Relaxed structures: Fm-3m LiBr(100) on I4/mmm K2HgO2(001)

1 cell of LiBr(100) on 1 of K2HgO2(001), with [01-1] along [010]; the film is strained by +0.2% and +0.2% in the plane and +0.1% along its normal. The learned potential PET-MAD placed the film on the substrate, for up to three pairs of terminations. DFT then relaxed up to 6 Å on each side of the interface, with the rest of the substrate held and the rest of the film rigid, and the same atoms of each slab alone.

The interface (7 Br, 3 Hg, 6 K, 7 Li and 6 O atoms), relaxed in r2SCAN+rVV10:
29
Lattice="3.856 0 0 0 3.856 0 0 0 51.84" pbc="T T F"
K 1.935 1.931 6.657
O 0.008 0.003 7.078
Hg 0.004 0.003 9.052
O 3.851 3.855 11.023
K 1.928 1.928 11.409
K 0 0 13.648
O 1.928 1.928 14.039
Hg 1.928 1.928 16.025
O 1.928 1.928 18.011
K 0 0 18.402
K 1.928 1.928 20.642
O 0 0 21.058
Hg 0.015 3.844 23.028
O 0.028 3.833 25.003
K 1.954 1.906 25.339
Br 2.041 1.808 28.666
Li 0.109 3.741 28.747
Li 2.046 1.802 31.381
Br 0.118 3.73 31.423
Br 2.046 1.801 34.142
Li 0.118 3.729 34.142
Li 2.046 1.801 36.865
Br 0.118 3.729 36.865
Br 2.046 1.801 39.589
Li 0.118 3.729 39.589
Br 0.12 3.726 42.268
Li 2.058 1.808 42.352
Li 0.12 3.731 44.829
Br 2.048 1.797 45.062

The strained slab of Fm-3m LiBr(100) alone (7 Br and 7 Li atoms), relaxed in r2SCAN+rVV10:
14
Lattice="3.856 0 0 0 3.856 0 0 0 30.24" pbc="T T F"
Br 2.058 1.787 6.924
Li 0.129 3.718 7.157
Li 2.055 1.792 9.634
Br 0.128 3.717 9.718
Br 2.055 1.792 12.396
Li 0.127 3.72 12.396
Li 2.055 1.792 15.12
Br 0.127 3.72 15.12
Br 2.055 1.792 17.843
Li 0.127 3.72 17.843
Br 0.129 3.716 20.522
Li 2.067 1.799 20.606
Li 0.129 3.721 23.083
Br 2.057 1.787 23.316
